Relaxed structures: P-6m2 WC(10-11) on P21/m In6S7(001)

6 cells of WC(10-11) on 2 of In6S7(001), with [10-1-2] along [010]; the film is strained by +4.8% and +2.6% in the plane and −1.7% along its normal. The learned potential PET-MAD placed the film on the substrate, for up to three pairs of terminations. DFT then relaxed up to 6 Å on each side of the interface, with the rest of the substrate held and the rest of the film rigid, and the same atoms of each slab alone.

The interface (42 C, 48 In, 56 S and 42 W atoms), relaxed in r2SCAN+rVV10:
188
Lattice="7.7715 0 0 0 9.1297 0 0 0 60.48" pbc="T T F"
S 2.909 2.043 7.197
S 6.795 2.043 7.197
In 0.966 0.602 8.225
In 4.851 0.602 8.225
S 2.907 8.005 8.423
S 6.793 8.005 8.423
In 2.911 3.387 9.329
In 6.797 3.387 9.329
In 2.91 6.072 10.039
In 6.796 6.072 10.039
S 0.969 2.06 10.346
S 4.854 2.06 10.346
S 0.967 6.822 11.514
S 4.853 6.822 11.514
In 2.925 0.191 11.885
In 6.811 0.191 11.885
S 2.914 3.964 12.893
S 6.8 3.964 12.893
In 0.971 5.416 13.732
In 4.857 5.416 13.732
S 0.971 1.024 13.962
S 4.857 1.024 13.962
S 2.914 7.007 14.942
S 6.8 7.007 14.942
In 2.914 2.481 14.958
In 6.8 2.481 14.958
S 0.971 4.149 16.037
S 4.857 4.149 16.037
In 0.971 8.675 16.02
In 4.857 8.675 16.02
S 2.914 1.002 17.016
S 6.8 1.002 17.016
In 2.914 5.74 17.246
In 6.8 5.74 17.246
S 0.971 7.192 18.085
S 4.857 7.192 18.085
In 0.971 1.531 19.282
In 4.857 1.531 19.282
S 2.914 4.174 19.314
S 6.8 4.174 19.314
In 0.971 5.013 20.729
In 4.857 5.013 20.729
S 2.914 8.974 20.952
S 6.8 8.974 20.952
In 0.971 7.532 21.859
In 4.857 7.532 21.859
S 0.971 2.985 22.382
S 4.857 2.985 22.382
In 2.914 1.302 23.125
In 6.8 1.302 23.125
S 2.914 5.826 23.813
S 6.8 5.826 23.813
S 0.971 8.881 24.007
S 4.857 8.881 24.007
In 0.971 4.276 24.695
In 4.857 4.276 24.695
S 2.914 2.593 25.438
S 6.8 2.593 25.438
In 2.914 7.176 25.961
In 6.8 7.176 25.961
S 0.971 5.734 26.867
S 4.857 5.734 26.867
In 2.914 0.565 27.091
In 6.8 0.565 27.091
S 0.971 1.404 28.506
S 4.857 1.404 28.506
In 2.914 4.047 28.538
In 6.8 4.047 28.538
S 2.914 7.516 29.735
S 6.8 7.516 29.735
In 0.971 8.967 30.574
In 4.857 8.967 30.574
S 0.971 4.576 30.804
S 4.857 4.576 30.804
S 2.914 1.429 31.784
S 6.8 1.429 31.784
In 2.914 6.032 31.8
In 6.8 6.032 31.8
In 0.971 3.097 32.862
In 4.857 3.097 32.862
S 0.971 7.7 32.879
S 4.857 7.7 32.879
S 2.914 4.553 33.858
S 6.8 4.553 33.858
In 2.914 0.162 34.088
In 6.8 0.162 34.088
S 0.971 1.614 34.927
S 4.857 1.614 34.927
In 4.93 5.878 35.584
In 1.045 5.857 35.872
S 2.922 7.933 36.271
S 6.854 7.91 36.284
S 6.709 3.999 37.27
In 0.941 2.233 37.618
In 4.852 2.391 37.619
S 2.894 4.041 37.574
In 4.905 8.775 37.593
In 1.731 0.215 39.585
In 6.162 5.161 39.629
In 2.93 4.736 40.023
S 0.541 6.468 40.004
S 4.112 7.919 39.993
S 4.121 1.938 40.194
S 0.26 3.161 40.199
W 4.687 0.284 41.909
W 4.591 6.307 41.904
W 0.674 1.702 42.024
W 4.596 3.361 42.036
W 0.75 4.838 41.961
W 0.686 7.954 41.963
C 6.275 7.889 42.244
C 2.387 0.282 42.307
C 6.258 1.765 42.317
C 2.365 3.352 42.323
C 6.253 4.834 42.266
C 2.378 6.347 42.296
W 2.888 1.785 43.746
W 6.765 6.359 43.731
W 2.895 7.883 43.73
W 6.761 0.253 43.772
W 6.771 3.32 43.756
W 2.886 4.859 43.764
C 4.564 6.365 44.048
C 4.561 0.262 44.067
C 0.68 1.804 44.114
C 4.571 3.296 44.106
C 0.666 4.843 44.088
C 0.67 7.87 44.08
W 1.185 0.265 45.625
W 5.061 1.784 45.623
W 1.176 3.316 45.623
W 5.074 4.842 45.619
W 1.176 6.361 45.615
W 5.062 7.878 45.612
C 6.721 0.265 45.939
C 2.836 1.786 45.928
C 6.717 3.315 45.934
C 2.84 4.84 45.934
C 6.717 6.36 45.922
C 2.838 7.879 45.918
W 3.354 0.27 47.462
W 7.24 1.792 47.462
W 3.354 3.313 47.462
W 7.24 4.835 47.462
W 3.354 6.356 47.462
W 7.24 7.878 47.462
C 1.124 0.271 47.781
C 5.01 1.793 47.781
C 1.124 3.315 47.781
C 5.01 4.836 47.781
C 1.124 6.358 47.781
C 5.01 7.879 47.781
W 5.533 0.27 49.322
W 1.647 1.791 49.322
W 5.533 3.313 49.322
W 1.647 4.835 49.322
W 5.533 6.356 49.322
W 1.647 7.878 49.322
C 3.293 0.269 49.627
C 7.179 1.791 49.627
C 3.293 3.312 49.627
C 7.179 4.834 49.627
C 3.293 6.355 49.627
C 7.179 7.877 49.627
W 7.711 0.27 51.197
W 3.825 1.792 51.197
W 7.711 3.314 51.197
W 3.825 4.835 51.197
W 7.711 6.357 51.197
W 3.825 7.878 51.197
C 5.488 0.269 51.489
C 1.602 1.791 51.489
C 5.488 3.312 51.489
C 1.602 4.834 51.489
C 5.488 6.356 51.489
C 1.602 7.877 51.489
W 2.194 0.273 53.001
W 6.08 1.795 53.001
W 2.194 3.316 53.001
W 6.08 4.838 53.001
W 2.194 6.359 53.001
W 6.08 7.881 53.001
C 7.585 0.269 53.29
C 3.699 1.791 53.29
C 7.585 3.313 53.29
C 3.699 4.834 53.29
C 7.585 6.356 53.29
C 3.699 7.878 53.29

The strained slab of P-6m2 WC(10-11) alone (42 C and 42 W atoms), relaxed in r2SCAN+rVV10:
84
Lattice="7.7715 0 0 0 9.1297 0 0 0 25.6" pbc="T T F"
W 4.654 0.268 7.161
W 0.768 1.789 7.16
W 4.654 3.311 7.16
W 0.768 4.833 7.161
W 4.654 6.354 7.16
W 0.768 7.876 7.16
C 2.339 0.268 7.379
C 6.229 1.789 7.374
C 2.34 3.311 7.377
C 6.225 4.832 7.378
C 2.341 6.354 7.377
C 6.227 7.876 7.377
W 6.791 0.268 8.898
W 2.905 1.789 8.898
W 6.791 3.311 8.898
W 2.905 4.832 8.898
W 6.79 6.354 8.898
W 2.905 7.876 8.898
C 4.567 0.268 9.211
C 0.68 1.79 9.211
C 4.566 3.31 9.211
C 0.681 4.832 9.211
C 4.566 6.354 9.211
C 0.68 7.875 9.211
W 1.204 0.268 10.759
W 5.09 1.789 10.76
W 1.204 3.311 10.76
W 5.09 4.833 10.759
W 1.204 6.354 10.76
W 5.09 7.876 10.76
C 6.741 0.268 11.069
C 2.855 1.789 11.069
C 6.741 3.311 11.069
C 2.855 4.833 11.068
C 6.741 6.354 11.069
C 2.855 7.876 11.068
W 3.379 0.268 12.604
W 7.265 1.789 12.604
W 3.379 3.311 12.604
W 7.265 4.832 12.604
W 3.379 6.354 12.604
W 7.265 7.876 12.604
C 1.149 0.269 12.922
C 5.035 1.79 12.922
C 1.149 3.312 12.922
C 5.035 4.834 12.922
C 1.149 6.355 12.922
C 5.035 7.877 12.922
W 5.558 0.267 14.463
W 1.672 1.789 14.463
W 5.558 3.31 14.463
W 1.672 4.832 14.463
W 5.558 6.354 14.463
W 1.672 7.875 14.463
C 3.318 0.267 14.769
C 7.204 1.788 14.769
C 3.318 3.31 14.769
C 7.204 4.831 14.769
C 3.318 6.353 14.769
C 7.204 7.875 14.769
W 7.736 0.268 16.339
W 3.85 1.79 16.339
W 7.736 3.311 16.339
W 3.85 4.833 16.339
W 7.736 6.354 16.339
W 3.85 7.876 16.339
C 5.513 0.267 16.63
C 1.628 1.788 16.63
C 5.513 3.31 16.63
C 1.628 4.832 16.63
C 5.513 6.353 16.63
C 1.628 7.875 16.63
W 2.219 0.27 18.143
W 6.105 1.792 18.143
W 2.219 3.314 18.143
W 6.105 4.835 18.143
W 2.219 6.357 18.143
W 6.105 7.878 18.143
C 7.61 0.267 18.431
C 3.724 1.789 18.431
C 7.61 3.31 18.431
C 3.724 4.832 18.431
C 7.61 6.353 18.431
C 3.724 7.875 18.431
